Relaxed surfaces of AsS2ClZn4 (I-4)

Miller indices refer to the conventional cell with roughly a = 5.6 Å, c = 11.1 Å. A slab's termination, or an adsorbate's site, needn't be the most stable one. Unless it was free, the lattice is the bulk crystal's, which may come from another functional.

A (102) slab (6 As, 6 Cl, 12 S and 24 Zn atoms), relaxed in r2SCAN with the first 16 atoms held:
48
Lattice="5.5842 0 0 0 15.6324 0 0 0 24.037" pbc="T T F"
Zn 1.522 15.595 10.877
S 2.792 1.913 11.037
As 2.792 5.821 11.037
Zn 1.27 7.615 11.037
Cl 2.792 9.729 11.037
Zn 1.282 11.852 11.029
S 2.792 13.638 11.037
Zn 1.51 3.856 11.206
Zn 4.315 5.784 12.831
Zn 4.074 2.041 12.983
S 0 3.827 12.991
S 0 7.735 12.991
As 0 11.643 12.991
Zn 4.062 13.437 12.991
Cl 0 15.551 12.991
Zn 4.302 9.677 13.16
As 2.941 9.773 6.574
S 2.85 5.908 7.043
S 2.927 2.041 7.051
Cl 2.751 13.714 7.274
Zn 1.786 7.929 7.507
Zn 1.694 0.254 7.618
Zn 1.946 3.973 7.608
Zn 1.689 11.422 7.595
Zn 4.334 9.729 8.496
Cl 0.039 3.887 9.038
Zn 3.991 6.158 9.019
Zn 4.072 1.83 9.062
S 0.029 7.845 9.058
S 5.57 11.674 9.076
As 5.533 15.62 9.106
Zn 4.294 13.619 9.203
S 2.701 9.631 14.876
Zn 1.452 11.629 14.855
As 2.817 1.851 14.953
Zn 1.27 3.625 15.005
Cl 2.881 5.777 14.961
S 2.769 13.563 14.971
Zn 1.116 7.852 15.075
Zn 1.569 15.545 15.312
Zn 4.566 13.734 16.317
Zn 4.225 9.049 16.385
Zn 4.603 1.838 16.464
Zn 4.789 5.759 16.626
Cl 5.57 11.724 16.816
S 0.127 3.756 16.982
S 0.082 15.497 17.05
As 0.259 7.739 17.324

A (110) slab (6 As, 6 Cl, 12 S and 24 Zn atoms), relaxed in r2SCAN:
48
Lattice="7.8973 0 0 0 10.9379 0 0 0 25.786" pbc="T T F"
S 7.639 5.163 6.746
As 1.485 10.208 6.893
Zn 1.809 1.352 7.698
Zn 6.929 6.923 7.667
Zn 3.019 9.822 8.74
Zn 0.17 4.563 8.832
Zn 0.01 9.891 8.78
S 6.043 8.482 8.9
Cl 5.867 2.727 9.032
Cl 2.391 7.56 8.982
S 1.989 3.018 9.141
Zn 4.027 3.869 9.642
Zn 6.096 6.994 10.719
As 3.889 10.922 10.703
S 0.017 0.072 10.89
Zn 1.968 1.375 10.932
Zn 5.895 1.23 11.009
As 0.01 5.511 10.98
S 4.146 5.566 11.091
Zn 2.059 6.664 11.1
Zn 3.581 9.782 12.728
S 5.914 2.672 12.875
Cl 1.97 2.859 12.927
Zn 7.669 4.218 12.93
S 1.984 8.141 12.911
Cl 5.927 8.328 12.859
Zn 0.228 9.687 12.856
Zn 4.317 4.314 13.058
S 3.751 0.097 14.695
Zn 5.838 1.195 14.686
As 7.887 0.042 14.806
Zn 2.002 6.699 14.777
S 7.881 5.54 14.896
Zn 5.929 6.844 14.854
Zn 1.801 1.525 15.067
As 4.008 5.453 15.083
Zn 3.871 9.338 16.144
S 5.908 8.487 16.644
Cl 5.507 2.091 16.804
Cl 2.031 8.196 16.754
S 1.854 3.013 16.886
Zn 4.878 4.353 17.046
Zn 7.887 4.422 17.006
Zn 7.727 10.032 16.954
Zn 0.968 1.454 18.119
Zn 6.088 6.821 18.088
As 6.413 4.739 18.893
S 0.258 10.632 19.04

A (101) slab (3 As, 3 Cl, 6 S and 12 Zn atoms), relaxed in r2SCAN with the first 10 atoms held:
24
Lattice="5.5842 0 0 -2.7921 6.1405 0 0 0 28.1884" pbc="T T F"
Cl 0 1.166 11.271
Zn 1.27 5.302 11.944
As 2.792 3.601 12.515
Zn 1.51 1.791 13.3
S 0 6.037 13.758
Zn -1.27 4.136 14.227
S 0 2.332 15.001
Zn 4.074 0.637 15.562
Cl 2.792 4.767 16.245
Zn 1.27 2.763 16.917
As -2.558 5.984 7.084
Zn 4.247 1.357 7.713
Zn 1.788 4.549 8.495
S 2.719 2.399 8.895
Zn 1.401 0.408 9.131
S 0.023 4.846 9.963
Zn 4.145 3.118 10.687
As 2.852 1.115 17.493
Zn -1.176 5.54 18.523
S 0.026 3.524 18.74
Zn 4.362 1.554 19.305
Zn 1.852 4.033 19.987
S -2.703 5.991 20.14
Cl 2.943 2.379 21.056

A (103) slab (4 As, 4 Cl, 8 S and 16 Zn atoms), relaxed in r2SCAN with the first 12 atoms held:
32
Lattice="5.5842 0 0 -2.7921 10.0036 0 0 0 25.7382" pbc="T T F"
S 2.792 3.642 10.786
Zn 1.522 5.592 11.011
S 2.792 7.475 11.549
Zn 1.51 9.347 12.094
As 0 1.304 12.313
Zn 4.062 3.063 12.662
Cl 0 5.137 13.076
Zn -1.51 7.22 13.482
S 0 8.97 13.839
Zn 1.522 0.916 14.064
S 2.792 2.799 14.602
Zn 1.51 4.671 15.147
Cl 2.841 4.519 7.065
S 2.901 8.321 7.681
Zn 1.743 6.373 7.862
S -0.005 2.108 8.378
Zn 4.701 0.087 8.569
Zn 4.246 3.929 8.871
As -0.042 5.893 9.283
Zn -1.48 7.724 9.551
Cl 0.043 9.766 10.035
Zn 1.1 2.105 10.366
As 2.766 6.648 15.377
Zn 1.25 8.415 15.744
Cl 0.111 0.506 16.216
Zn 3.844 2.63 16.669
S -0.133 4.383 16.804
Zn -1.083 6.597 16.907
Zn 1.988 0.241 17.778
S 0.169 8.22 17.786
Zn 1.31 3.336 18.095
As 3.024 2.062 18.87
